Relaxed point defects in BaSn2O5 (P-1)

Each is one defect in a periodic cell, named by the atoms that it adds and removes. Nearby atoms may have rearranged, and its site needn't be the most stable one. Unless it was free, the lattice is the bulk crystal's, which may come from another functional.

One O vacancy (Ba8O39Sn16, charge +2), loosely relaxed in r2SCAN:
63
Lattice="-6.0849 4.6455 -5.7841 -7.5081 3.4498 6.2549 8.1045 8.0017 0.0324" pbc="T T T"
O 1.096 10.806 -4.782
O -4.259 7.855 -4.666
O -1.593 9.462 -4.663
Ba -6.116 4.565 -3.167
Ba 2.78 8.166 -2.518
Ba -2.746 8.119 -2.4
Ba -8.084 8.199 -2.292
O -1.663 6.129 -1.107
O 3.687 6.135 -1.121
O -1.796 3.21 -0.954
O 0.907 4.745 -1.04
O -4.581 4.851 -0.86
O -7.072 6.232 -0.93
O -4.862 8.12 -0.9
O 0.909 11.331 -0.868
O -10.265 8.104 -0.806
O 0.452 8.072 -0.814
O 3.574 9.897 -0.845
O -4.413 14.186 -0.845
O -1.856 9.818 -0.659
O -4.531 11.268 -0.684
O -1.891 12.846 -0.716
O -7.232 9.911 -0.592
Sn 2.711 4.808 0.044
Sn 0.04 6.289 -0.023
Sn 5.408 6.473 0.049
Sn -2.732 4.823 0.053
Sn 5.358 9.547 0.103
Sn -0.01 9.794 0.074
Sn -0.002 3.116 0.151
Sn -8.149 4.966 0.184
Sn -5.412 3.25 0.3
Sn -5.396 6.533 0.274
Sn -5.488 12.911 0.304
Sn -10.884 6.547 0.382
Sn -10.861 9.609 0.443
Sn -5.452 9.618 0.356
Sn -2.761 11.277 0.455
Sn -8.159 11.264 0.563
O -0.912 4.833 1.138
O 1.668 6.194 1.148
O -3.575 3.231 1.226
O -3.597 6.204 1.22
O -1.09 1.892 1.303
O -6.351 4.849 1.296
O 4.82 7.975 1.305
O -0.868 11.28 1.326
O -9.13 6.206 1.385
O 1.537 9.88 1.397
O -3.694 12.898 1.442
O -6.305 11.304 1.486
O -5.923 8.019 1.595
O -11.444 8.054 1.642
O -3.792 9.985 1.607
O -9.235 9.987 1.701
Ba 2.715 7.938 2.798
Ba -8.227 7.941 2.95
Ba -3.114 7.928 3.005
Ba 0.629 11.56 3.646
O -1.592 11.5 5.079
O -6.544 5.268 5.246
O -3.886 6.65 5.243
O -1.279 8.233 5.155

One O vacancy (Ba8O39Sn16, charge +1, atomic moments summing to 0.6 μB), loosely relaxed in r2SCAN:
63
Lattice="-6.0849 4.6455 -5.7841 -7.5081 3.4498 6.2549 8.1045 8.0017 0.0324" pbc="T T T"
O 1.101 10.797 -4.782
O -4.248 7.865 -4.671
O -1.591 9.462 -4.691
O -3.962 4.613 -4.625
Ba -6.138 4.548 -3.149
Ba 2.783 8.15 -2.528
Ba -2.724 8.124 -2.406
Ba -8.094 8.172 -2.288
O 3.718 6.129 -1.152
O -1.686 6.133 -1.086
O -1.801 3.217 -0.951
O 0.842 4.845 -0.953
O 0.533 8.079 -1.021
O -7.091 6.189 -0.929
O -4.881 8.098 -0.911
O 3.597 9.887 -0.855
O -4.594 4.837 -0.85
O -10.287 8.117 -0.807
O 0.883 11.268 -0.817
O -4.404 14.188 -0.831
O -1.842 9.868 -0.727
O -4.536 11.264 -0.69
O -1.892 12.857 -0.704
O -7.243 9.916 -0.619
Sn 2.687 4.844 0.021
Sn 5.415 6.47 0.041
Sn -2.737 4.835 0.067
Sn -0.019 6.458 0.132
Sn 5.38 9.55 0.096
Sn -0.025 9.656 0.126
Sn -0.007 3.178 0.167
Sn -8.154 4.911 0.203
Sn -5.424 3.219 0.296
Sn -5.423 6.518 0.282
Sn -5.466 9.608 0.337
Sn -5.479 12.903 0.304
Sn -10.869 6.55 0.394
Sn -10.888 9.631 0.434
Sn -2.752 11.256 0.439
Sn -8.17 11.269 0.544
O -3.578 3.219 1.223
O -0.945 4.816 1.183
O -3.64 6.191 1.243
O 1.722 6.2 1.187
O -1.067 1.889 1.295
O -6.355 4.836 1.309
O 4.839 7.976 1.299
O -0.882 11.251 1.346
O -9.109 6.211 1.388
O 1.574 9.875 1.429
O -3.684 12.885 1.436
O -6.311 11.294 1.467
O -5.96 8.022 1.575
O -3.798 9.957 1.577
O -9.24 9.982 1.676
Ba 2.727 7.936 2.808
Ba -2.99 7.93 2.961
Ba -8.215 7.974 2.993
Ba 0.654 11.558 3.651
O -1.261 8.235 5.147
O -1.564 11.495 5.08
O -6.561 5.33 5.229
O -3.896 6.67 5.221

One Ba vacancy (Ba7O40Sn16, charge -1, atomic moments summing to 0.8 μB), loosely relaxed in r2SCAN:
63
Lattice="-6.0849 4.6455 -5.7841 -7.5081 3.4498 6.2549 8.1045 8.0017 0.0324" pbc="T T T"
O -4.259 7.819 -4.663
O -1.59 9.414 -4.683
O 1.108 10.796 -4.706
Ba -6.146 4.579 -3.153
Ba 2.829 8.013 -2.551
Ba -2.667 8.155 -2.441
Ba -8.13 8.262 -2.296
O -1.665 6.17 -1.058
O 5.989 8.061 -1.094
O 0.837 4.798 -0.974
O -7.105 6.192 -0.978
O 3.691 6.249 -0.993
O 0.59 8.052 -1.008
O -1.815 3.22 -0.945
O -4.584 4.852 -0.869
O -4.829 8.093 -0.922
O 3.605 9.871 -0.864
O -10.299 8.101 -0.805
O -1.791 9.904 -0.788
O 0.887 11.263 -0.829
O -4.43 14.205 -0.795
O -7.197 9.926 -0.666
O -4.54 11.287 -0.711
O -1.916 12.86 -0.729
Sn 2.705 4.809 -0.041
Sn -2.724 4.864 0.062
Sn 5.412 6.459 0.09
Sn 5.363 9.554 0.136
Sn -0.007 3.177 0.163
Sn -8.162 4.896 0.16
Sn 0.009 6.449 0.174
Sn -0.033 9.604 0.19
Sn -5.428 3.229 0.257
Sn -5.456 6.55 0.277
Sn -5.454 9.606 0.339
Sn -5.491 12.898 0.344
Sn -10.87 6.53 0.391
Sn -10.888 9.625 0.438
Sn -2.75 11.216 0.416
Sn -8.177 11.281 0.441
O -3.59 3.265 1.213
O -0.943 4.81 1.169
O 1.725 6.071 1.211
O -1.088 1.926 1.326
O -6.357 4.86 1.276
O -3.676 6.202 1.259
O -0.879 11.271 1.32
O -9.099 6.2 1.369
O -0.455 8.006 1.409
O 4.834 7.991 1.363
O 1.622 9.944 1.436
O -3.672 12.87 1.437
O -6.162 8.033 1.451
O -3.824 9.952 1.533
O -6.331 11.272 1.461
O -11.444 8.046 1.648
O -9.202 9.966 1.641
Ba 2.575 7.908 2.779
Ba -8.231 7.982 2.993
Ba 0.604 11.516 3.633
O -3.929 6.631 5.23
O -1.246 8.283 5.218
O -6.601 5.265 5.256

One Sn vacancy (Ba8O40Sn15, charge -4), relaxed in r2SCAN:
63
Lattice="-6.0849 4.6455 -5.7841 -7.5081 3.4498 6.2549 8.1045 8.0017 0.0324" pbc="T T T"
O -4.054 7.819 -4.742
O -1.566 9.395 -4.696
O 1.079 10.768 -4.683
Ba -6.152 4.628 -3.165
Ba -2.672 8.075 -2.488
Ba 2.687 7.973 -2.403
Ba -8.014 8.207 -2.416
O 1.066 5.33 -1.224
O 3.816 6.043 -1.169
O -1.664 6.136 -1.113
O 6 8.018 -1.084
O -2.063 3.219 -0.979
O 0.515 8.138 -1
O -4.618 4.854 -0.863
O -7.133 6.212 -0.931
O -4.863 8.101 -0.948
O -10.192 8.065 -0.802
O 3.55 9.784 -0.783
O -1.839 9.905 -0.757
O 0.848 11.28 -0.796
O -4.424 14.181 -0.775
O -7.168 9.972 -0.687
O -4.537 11.275 -0.667
O -1.918 12.862 -0.708
Sn 2.611 4.758 -0.068
Sn -2.667 1.586 0.128
Sn -2.67 4.828 0.1
Sn 5.386 6.434 0.091
Sn -8.171 4.906 0.203
Sn 0.001 6.455 0.184
Sn -0.056 9.613 0.238
Sn -5.422 3.23 0.268
Sn -5.445 6.513 0.252
Sn -5.461 9.588 0.331
Sn -11.001 9.686 0.313
Sn -10.847 6.574 0.395
Sn -2.759 11.242 0.434
Sn -5.481 12.899 0.387
Sn -8.187 11.194 0.56
O 1.769 6.113 1.222
O -3.706 6.235 1.198
O -3.665 3.296 1.285
O -6.394 4.865 1.293
O 4.656 7.901 1.265
O -1.119 5.2 1.37
O -9.128 6.176 1.433
O -0.918 11.269 1.37
O -6.058 8.022 1.498
O -11.595 8.075 1.522
O -0.527 8.061 1.46
O 1.596 9.981 1.472
O -6.298 11.252 1.5
O -3.679 12.856 1.475
O -1.321 1.77 1.558
O -9.177 9.818 1.63
O -3.783 9.9 1.564
Ba 2.57 7.945 2.767
Ba -2.71 7.838 2.897
Ba -8.07 7.73 3.306
Ba 0.659 11.587 3.695
O -6.352 5.393 4.793
O -3.772 6.646 5.128
O -1.197 8.224 5.201

One interstitial O atom (Ba8O41Sn16, charge -2), loosely relaxed in r2SCAN:
65
Lattice="-6.0849 4.6455 -5.7841 -7.5081 3.4498 6.2549 8.1045 8.0017 0.0324" pbc="T T T"
O 1.198 10.849 -4.97
O -4.299 7.854 -4.61
O -3.877 4.581 -4.468
O -1.702 9.491 -4.527
O -1.825 6.533 -4.379
Ba -6.146 4.501 -3.195
Ba 2.813 8.117 -2.625
Ba -2.765 8.129 -2.326
Ba -8.053 8.205 -2.255
O 0.565 8.065 -1.2
O -1.681 6.066 -1.147
O 3.718 6.123 -1.124
O 5.894 8.006 -1.132
O 0.857 4.748 -0.997
O 3.656 9.912 -0.959
O -1.791 3.187 -0.946
O -4.564 4.858 -0.884
O -7.073 6.179 -0.94
O -4.922 8.125 -0.866
O -1.836 10.02 -0.916
O 0.895 11.261 -0.917
O -4.08 14.513 -0.795
O -4.618 11.286 -0.674
O -1.851 12.906 -0.734
O -7.274 9.918 -0.553
O -9.975 8.165 -0.537
Sn -5.504 13.171 -0.238
Sn 2.691 4.807 0.014
Sn -0.004 6.477 0.011
Sn -2.723 4.839 0.08
Sn 5.359 6.43 0.134
Sn 5.37 9.533 0.102
Sn -0.075 9.574 0.054
Sn -0.008 3.154 0.167
Sn 2.686 11.201 0.226
Sn -0.024 12.846 0.182
Sn -5.407 6.506 0.311
Sn -2.784 11.279 0.363
Sn -10.734 6.545 0.522
Sn -10.892 9.606 0.539
Sn -5.513 9.612 0.452
Sn -8.179 11.185 0.771
O -0.923 4.817 1.147
O 1.695 6.198 1.088
O -0.792 7.975 1.077
O -3.586 3.207 1.197
O -0.89 11.201 1.247
O -1.082 1.881 1.32
O -6.326 4.784 1.258
O -3.619 6.193 1.269
O 4.813 7.988 1.345
O 1.61 9.863 1.252
O -3.718 12.886 1.327
O -9.012 6.064 1.501
O -3.736 9.91 1.525
O -6.037 7.945 1.573
O -6.436 10.945 1.766
Ba 2.507 7.978 2.777
Ba -8.198 7.97 3.006
Ba -2.456 7.997 3.004
O 0.07 8.889 3.639
Ba 0.537 11.473 3.552
O -6.573 5.197 5.325
O -3.895 6.61 5.351
O -1.464 8.086 5.472

One interstitial O atom (Ba8O41Sn16, charge -1, atomic moments summing to 0.9 μB), loosely relaxed in r2SCAN:
65
Lattice="-6.0849 4.6455 -5.7841 -7.5081 3.4498 6.2549 8.1045 8.0017 0.0324" pbc="T T T"
O 1.123 10.819 -4.92
O -4.269 7.841 -4.623
O -1.666 9.478 -4.619
O -3.86 4.587 -4.474
O -1.728 6.55 -4.455
Ba -6.156 4.495 -3.188
Ba 2.759 8.138 -2.591
Ba -2.716 8.139 -2.364
Ba -8.089 8.171 -2.278
O 3.669 6.132 -1.159
O -1.688 6.099 -1.102
O 0.548 8.041 -1.108
O -1.789 3.194 -0.952
O 0.831 4.761 -0.973
O 3.638 9.911 -0.951
O -4.583 4.851 -0.879
O -7.095 6.176 -0.933
O -4.897 8.101 -0.9
O 0.884 11.246 -0.865
O -1.805 9.958 -0.837
O -4.521 11.236 -0.731
O -1.865 12.889 -0.705
O -4.216 14.436 -0.73
O -10.075 8.136 -0.609
O -7.271 9.901 -0.591
Sn 2.671 4.814 0
Sn -5.503 12.982 0.035
Sn -2.738 4.833 0.07
Sn 5.354 6.447 0.05
Sn -0.029 6.469 0.108
Sn 5.373 9.536 0.076
Sn -0.007 3.155 0.178
Sn -0.054 9.555 0.152
Sn -0.03 12.844 0.208
Sn -5.433 6.515 0.294
Sn 2.681 11.201 0.252
Sn -5.481 9.627 0.351
Sn -2.75 11.25 0.396
Sn -10.769 6.536 0.505
Sn -10.878 9.606 0.529
Sn -8.182 11.242 0.635
O 1.701 6.166 1.137
O -3.583 3.204 1.19
O -0.946 4.803 1.172
O -1.084 1.87 1.307
O -6.335 4.809 1.276
O -3.662 6.171 1.263
O -0.739 7.975 1.26
O 4.823 7.981 1.294
O 1.633 9.87 1.327
O -0.881 11.207 1.311
O -6.278 11.315 1.43
O -3.713 12.861 1.364
O -9.037 6.09 1.485
O -3.777 9.927 1.54
O -6.02 8.023 1.553
Ba 2.636 7.929 2.783
Ba -2.757 7.95 2.921
Ba -8.22 7.96 3.016
Ba 0.602 11.533 3.602
O 0.321 8.867 3.79
O -1.612 11.471 5.067
O -6.563 5.219 5.325
O -3.914 6.613 5.292
O -1.474 8.153 5.278

One interstitial Ba atom (Ba9O40Sn16, charge +2), loosely relaxed in r2SCAN:
65
Lattice="-6.0849 4.6455 -5.7841 -7.5081 3.4498 6.2549 8.1045 8.0017 0.0324" pbc="T T T"
O 1.005 10.734 -4.713
O -4.337 7.766 -4.627
O -1.687 9.388 -4.649
O -3.983 4.471 -4.494
O -1.771 6.519 -4.459
Ba -6.229 4.419 -3.102
Ba 2.706 8.084 -2.464
Ba -2.742 8.138 -2.352
Ba -7.78 8.073 -2.278
O -1.716 6.105 -1.053
O 3.681 6.051 -1.128
O 5.776 7.984 -1.08
O 0.788 4.7 -0.977
O -7.152 6.042 -0.97
O 0.511 8.013 -1.009
O -5.056 8.109 -0.993
O -1.885 3.14 -0.909
O -4.637 4.8 -0.832
O 3.567 9.847 -0.79
O 0.814 11.19 -0.77
O -4.479 14.186 -0.755
O -10.26 8.119 -0.672
O -1.872 9.841 -0.711
O -4.636 11.224 -0.657
O -1.986 12.812 -0.703
O -7.339 9.883 -0.566
Sn 2.618 4.767 -0.001
Sn -0.066 3.107 0.143
Sn -2.771 4.813 0.07
Sn -0.056 6.432 0.172
Sn 5.3 6.412 0.154
Sn -5.496 6.5 0.165
Sn -0.09 9.523 0.229
Sn 5.299 9.501 0.206
Sn -0.141 12.808 0.229
Sn 2.601 11.167 0.327
Sn -5.553 9.573 0.392
Sn -2.829 11.193 0.425
Sn -5.539 12.861 0.377
Sn -2.802 14.467 0.457
Sn -8.23 11.239 0.606
Sn -10.951 9.538 0.704
O -0.985 4.757 1.179
O 1.678 6.076 1.175
O -3.695 6.251 1.202
O -1.094 1.808 1.304
O -3.664 3.29 1.329
O -6.435 4.824 1.307
O -9.136 6.142 1.39
O 4.744 7.938 1.407
O -0.979 11.192 1.376
O -6.067 7.906 1.538
O -0.589 7.949 1.455
O 1.541 9.922 1.508
O -6.378 11.236 1.525
O -3.739 12.819 1.47
O -3.881 9.899 1.578
Ba 2.511 7.867 2.817
Ba -2.678 8.091 2.904
Ba -8.317 7.93 3.019
Ba -4.835 5.167 3.257
Ba 0.271 11.34 3.719
O -1.313 8.207 5.228
O -6.579 5.175 5.258
O -3.956 6.572 5.277

One interstitial Sn atom (Ba8O40Sn17, charge +4), loosely relaxed in r2SCAN:
65
Lattice="-6.0849 4.6455 -5.7841 -7.5081 3.4498 6.2549 8.1045 8.0017 0.0324" pbc="T T T"
O -4.288 7.867 -4.783
O -1.599 9.456 -4.731
O 1.097 10.753 -4.638
Ba -6.114 4.593 -3.15
Ba -2.736 8.193 -2.823
Ba 2.792 8.173 -2.448
Ba -8.174 8.151 -2.313
O 3.766 6.155 -1.137
O 5.956 8.034 -1.116
O -1.842 3.31 -0.987
O 0.788 4.9 -1.008
O -7.095 6.197 -0.966
O -1.865 6.495 -0.879
O 0.632 8.058 -0.912
O -4.594 4.919 -0.778
O -10.322 8.086 -0.846
O -4.551 8.084 -0.786
O 3.618 9.938 -0.832
O 0.89 11.251 -0.809
O -1.896 9.67 -0.723
O -7.245 9.979 -0.723
O -1.899 12.786 -0.739
O -4.409 14.157 -0.745
O -4.528 11.227 -0.618
Sn 2.668 4.859 -0.077
Sn -0.032 3.195 0.083
Sn -2.75 4.833 0.087
Sn 5.439 6.495 0.146
Sn 5.375 9.556 0.11
Sn 0.058 6.466 0.204
Sn 0.043 9.621 0.2
Sn -0.059 12.872 0.184
Sn -5.431 3.228 0.324
Sn -5.531 6.479 0.309
Sn -2.745 8.049 0.255
Sn -5.546 9.637 0.303
Sn -10.863 6.544 0.397
Sn -10.927 9.607 0.362
Sn -2.739 11.27 0.422
Sn -5.457 12.907 0.427
Sn -8.155 11.242 0.584
O -0.96 4.875 1.126
O -3.59 3.315 1.246
O 1.757 6.122 1.229
O -3.594 6.43 1.233
O -1.08 1.944 1.253
O -6.379 4.851 1.317
O -9.106 6.164 1.34
O -0.937 8.018 1.294
O -0.895 11.181 1.286
O -6.121 8.043 1.418
O 4.832 8.015 1.353
O -3.622 9.605 1.387
O 1.607 9.904 1.475
O -6.277 11.2 1.517
O -3.646 12.792 1.496
O -11.444 8.067 1.623
O -9.253 9.945 1.644
Ba 2.684 7.95 2.82
Ba -8.278 7.927 2.955
Ba -2.751 7.905 3.333
Ba 0.625 11.509 3.657
O -6.586 5.348 5.148
O -3.889 6.644 5.239
O -1.201 8.234 5.292

One interstitial Sn atom (Ba8O40Sn17, charge +2), loosely relaxed in r2SCAN:
65
Lattice="-6.0849 4.6455 -5.7841 -7.5081 3.4498 6.2549 8.1045 8.0017 0.0324" pbc="T T T"
O 1.104 10.802 -4.794
O -1.558 9.493 -4.694
O -3.945 4.633 -4.593
O -4.221 7.913 -4.63
Ba -6.154 4.556 -3.14
Ba 2.758 8.232 -2.53
Ba -2.647 8.161 -2.384
Ba -8.245 8.044 -2.257
O -1.676 6.15 -1.089
O 3.687 6.226 -1.081
O 0.579 8.155 -1.014
O -1.762 3.292 -0.913
O -4.579 4.866 -0.866
O 0.882 4.883 -0.93
O -7.096 6.178 -0.941
O -4.892 8.16 -0.925
O 3.641 9.914 -0.853
O -10.348 8.135 -0.804
O -4.552 11.268 -0.77
O 0.877 11.257 -0.77
O -4.384 14.199 -0.835
O -1.809 9.862 -0.67
O -7.208 9.976 -0.741
O -1.877 12.872 -0.698
Sn -2.674 1.601 0.043
Sn -0.004 6.538 0.003
Sn 5.436 6.514 0.022
Sn -2.742 4.881 0.085
Sn 2.708 4.879 0.057
Sn 0.022 3.227 0.203
Sn -8.138 4.893 0.223
Sn -5.419 3.245 0.277
Sn -5.431 6.53 0.251
Sn -0.028 9.618 0.29
Sn -5.47 12.935 0.295
Sn -10.869 6.566 0.42
Sn -5.477 9.604 0.395
Sn -2.726 11.271 0.426
Sn -10.891 9.654 0.457
Sn -8.184 11.3 0.511
O -3.565 3.258 1.219
O -0.9 4.91 1.238
O -3.653 6.243 1.231
O -1.048 1.953 1.325
O -6.335 4.874 1.306
O 1.666 6.193 1.304
O 4.954 8.028 1.307
O -9.1 6.227 1.375
O -6.325 11.292 1.412
O -0.888 11.268 1.395
O -3.691 12.88 1.413
O -0.597 7.9 1.474
O 1.635 9.941 1.473
O -6.008 8.024 1.554
O -9.196 9.974 1.636
O -3.838 10.032 1.563
Ba 2.92 8.131 2.767
Ba -3.072 8.036 2.928
Ba -8.234 7.954 3.008
Sn 0.077 6.222 3.064
Ba 0.706 11.599 3.654
O -1.245 8.237 5.104
O -1.528 11.534 5.071
O -3.905 6.71 5.231
O -6.558 5.372 5.266

One interstitial Sn atom (Ba8O40Sn17, charge +3, atomic moments summing to 0.9 μB), loosely relaxed in r2SCAN:
65
Lattice="-6.0849 4.6455 -5.7841 -7.5081 3.4498 6.2549 8.1045 8.0017 0.0324" pbc="T T T"
O 1.101 10.772 -4.8
O -1.543 9.473 -4.698
O -3.935 4.634 -4.599
O -4.188 7.893 -4.611
Ba -6.157 4.539 -3.148
Ba 2.734 8.253 -2.536
Ba -2.613 8.138 -2.383
Ba -8.267 8.003 -2.264
O -7.105 6.156 -0.96
O -1.661 6.152 -1.033
O 3.643 6.262 -1.021
O -4.913 8.156 -1
O -7.154 10.092 -1.001
O -1.742 3.325 -0.854
O -4.572 4.866 -0.864
O 0.88 4.893 -0.857
O 0.599 8.148 -0.896
O -4.581 11.261 -0.905
O -4.378 14.202 -0.856
O -10.367 8.119 -0.826
O 3.638 9.913 -0.836
O 0.87 11.243 -0.752
O -1.875 12.844 -0.698
O -1.809 9.779 -0.586
Sn 5.433 6.531 0.033
Sn -2.673 1.608 0.055
Sn -2.754 4.893 0.122
Sn 2.716 4.868 0.095
Sn -0.008 6.522 0.063
Sn -8.137 4.892 0.228
Sn -5.445 6.534 0.213
Sn -5.484 12.945 0.243
Sn 0.038 3.216 0.254
Sn -5.419 3.254 0.283
Sn -5.469 9.603 0.307
Sn -0.014 9.641 0.347
Sn -10.878 6.561 0.416
Sn -10.882 9.641 0.434
Sn -8.186 11.326 0.428
Sn -2.713 11.265 0.419
O -3.57 3.27 1.233
O -3.67 6.289 1.214
O -6.333 4.889 1.302
O 4.984 8.037 1.328
O -6.333 11.26 1.301
O -1.05 1.954 1.35
O -0.885 4.939 1.358
O 1.645 6.139 1.447
O -9.113 6.223 1.371
O -0.896 11.274 1.419
O -3.716 12.855 1.37
O -6.065 8.055 1.465
O -9.125 9.931 1.524
O -3.874 10.045 1.506
O 1.636 9.962 1.506
O -0.544 7.798 1.66
Ba 2.955 8.17 2.766
Ba -3.118 8.072 2.924
Sn 0.107 6.195 3.043
Ba -8.235 7.941 3.015
Ba 0.707 11.618 3.67
O -1.268 8.277 5.065
O -1.533 11.547 5.079
O -3.922 6.728 5.205
O -6.556 5.393 5.277

O in place of one Ba atom (Ba7O41Sn16, charge +2), loosely relaxed in r2SCAN:
64
Lattice="-6.0849 4.6455 -5.7841 -7.5081 3.4498 6.2549 8.1045 8.0017 0.0324" pbc="T T T"
O -1.582 9.428 -4.669
O 1.104 10.818 -4.728
O -3.895 4.599 -4.572
O -4.236 7.819 -4.649
Ba -6.094 4.558 -3.152
Ba -2.657 8.128 -2.456
Ba 2.874 8.075 -2.503
Ba -8.131 8.268 -2.297
O -1.632 6.111 -1.122
O 5.912 8.048 -1.141
O -1.773 3.147 -0.98
O 0.861 4.744 -0.977
O -7.139 6.198 -1.022
O 3.667 6.235 -0.987
O -4.799 8.123 -0.898
O -10.261 8.084 -0.799
O 0.538 8.066 -0.774
O -1.793 9.902 -0.764
O 3.609 9.988 -0.808
O 0.95 11.325 -0.806
O -4.405 14.197 -0.787
O -4.509 5.069 -0.691
O -7.167 9.931 -0.653
O -4.511 11.278 -0.676
O -1.904 12.845 -0.716
Sn -2.632 4.761 -0.034
Sn 2.718 4.784 -0.012
Sn 0.031 6.325 0.089
Sn 5.407 6.453 0.075
Sn 5.374 9.529 0.122
Sn -0.01 9.743 0.139
Sn 0.038 3.092 0.173
Sn -8.168 4.93 0.158
Sn -5.562 6.613 0.196
Sn -5.476 12.915 0.349
Sn -5.42 3.276 0.378
Sn -10.867 6.547 0.408
Sn -10.832 9.602 0.449
Sn -5.431 9.646 0.354
Sn -2.737 11.256 0.435
Sn -8.161 11.285 0.462
O -0.935 4.781 1.139
O -3.563 3.394 1.24
O 1.682 6.109 1.21
O -1.103 1.898 1.327
O -6.333 4.933 1.291
O -3.21 6.577 1.339
O 4.833 7.99 1.347
O -0.854 11.268 1.321
O -9.099 6.19 1.38
O -1.267 7.748 1.362
O -6.054 8.039 1.488
O -3.752 9.907 1.549
O 1.566 9.912 1.46
O -6.282 11.281 1.473
O -3.661 12.865 1.462
O -9.162 9.965 1.653
O -2.507 7.595 1.869
Ba 2.68 7.903 2.818
Ba -8.195 7.949 2.967
Ba 0.584 11.52 3.674
O -3.9 6.624 5.239
O -1.237 8.274 5.218
O -6.548 5.21 5.282

O in place of one Ba atom (Ba7O41Sn16, charge -2), loosely relaxed in r2SCAN:
64
Lattice="-6.0849 4.6455 -5.7841 -7.5081 3.4498 6.2549 8.1045 8.0017 0.0324" pbc="T T T"
O -4.303 7.815 -4.67
O 1.096 10.796 -4.685
O -3.958 4.596 -4.592
O -1.645 9.419 -4.643
Ba -6.179 4.605 -3.157
Ba 2.816 7.99 -2.556
Ba -2.736 8.133 -2.412
Ba -8.142 8.299 -2.31
O -1.674 6.164 -1.071
O 5.966 8.045 -1.108
O -1.839 3.233 -0.96
O 0.822 4.796 -0.985
O -7.123 6.221 -0.961
O 3.672 6.241 -0.979
O 0.541 8.039 -1.037
O -4.598 4.843 -0.922
O -4.895 8.104 -0.922
O 3.607 9.879 -0.938
O 0.859 11.289 -0.889
O -10.291 8.091 -0.777
O -1.814 9.926 -0.834
O -4.57 11.286 -0.682
O -1.938 12.872 -0.708
O -4.442 14.211 -0.745
O -7.244 9.903 -0.604
Sn 2.677 4.809 -0.027
Sn -0.037 3.168 0.131
Sn -2.759 4.884 0.08
Sn 5.393 6.457 0.109
Sn -0.033 9.632 0.115
Sn 5.34 9.554 0.108
Sn -5.431 3.239 0.191
Sn -8.177 4.913 0.156
Sn -0.019 6.455 0.165
Sn -5.44 6.539 0.308
Sn -10.887 6.52 0.42
Sn -10.923 9.617 0.436
Sn -5.48 9.597 0.37
Sn -2.774 11.203 0.418
Sn -5.518 12.888 0.354
Sn -8.21 11.274 0.486
O -3.613 3.226 1.184
O -0.952 4.806 1.157
O 1.686 6.099 1.192
O -3.702 6.178 1.243
O -1.111 1.93 1.307
O -6.388 4.827 1.256
O 4.827 8 1.349
O 1.633 9.921 1.316
O -0.886 11.262 1.282
O -9.118 6.188 1.4
O -0.699 8.072 1.359
O -6.171 8.019 1.485
O -3.834 9.94 1.539
O -6.36 11.267 1.499
O -3.691 12.858 1.462
O -9.257 9.969 1.675
O -0.038 8.178 2.683
Ba 2.547 7.917 2.804
Ba -8.254 7.982 2.997
Ba 0.547 11.371 3.581
O -6.637 5.226 5.241
O -3.956 6.626 5.251
O -1.298 8.27 5.289

O in place of one Ba atom (Ba7O41Sn16, charge -4), loosely relaxed in r2SCAN:
64
Lattice="-6.0849 4.6455 -5.7841 -7.5081 3.4498 6.2549 8.1045 8.0017 0.0324" pbc="T T T"
O -1.572 9.374 -4.755
O 1.072 10.798 -4.83
O -4.275 7.66 -4.647
Ba -6.267 4.564 -3.249
Ba 2.99 7.817 -2.451
Ba -2.718 8.145 -2.533
Ba -8.118 8.236 -2.368
O -1.652 6.169 -1.132
O 0.617 7.992 -1.082
O -1.783 3.236 -0.988
O -4.607 4.818 -0.976
O 0.868 4.844 -1.037
O -7.128 6.161 -1.009
O -4.894 8.08 -1.01
O -1.747 9.873 -0.868
O 3.688 9.889 -0.932
O 0.892 11.213 -0.875
O -10.289 8.073 -0.826
O -4.518 11.245 -0.77
O -1.898 12.817 -0.773
O -4.409 14.171 -0.813
O -7.214 9.884 -0.721
Sn 2.782 5.031 -0.173
Sn -2.746 4.89 -0.001
Sn 5.318 6.473 -0.03
Sn 0.067 3.237 0.127
Sn 5.431 9.573 0.134
Sn -5.432 6.521 0.218
Sn -0.003 6.464 0.205
O 3.32 7.085 0.174
Sn -0.001 9.519 0.153
Sn 2.704 11.208 0.212
Sn -0.052 12.843 0.158
Sn -10.86 6.483 0.346
Sn -5.468 9.578 0.295
Sn -2.743 11.153 0.342
Sn -5.481 12.85 0.333
Sn -10.907 9.612 0.43
Sn -8.194 11.272 0.352
O -1.002 4.817 1.113
O -3.584 3.261 1.167
O -6.367 4.816 1.225
O -3.699 6.191 1.157
O -1.008 2.021 1.293
O -9.089 6.159 1.339
O -0.871 11.217 1.275
O 1.527 5.705 1.357
O -6.183 7.991 1.393
O -0.426 8.009 1.413
O -3.805 9.883 1.444
O 1.675 9.933 1.384
O -6.32 11.206 1.43
O -3.648 12.813 1.403
O 5.258 8.102 1.52
O -11.458 7.985 1.603
O -9.171 9.919 1.61
Ba 2.671 7.776 2.567
Ba -8.213 7.975 2.968
Ba 0.624 11.431 3.599
O -3.456 9.088 4.628
O -1.567 11.534 5.069
O -6.63 5.249 5.188
O -3.978 6.567 5.235
O -1.148 8.188 5.152
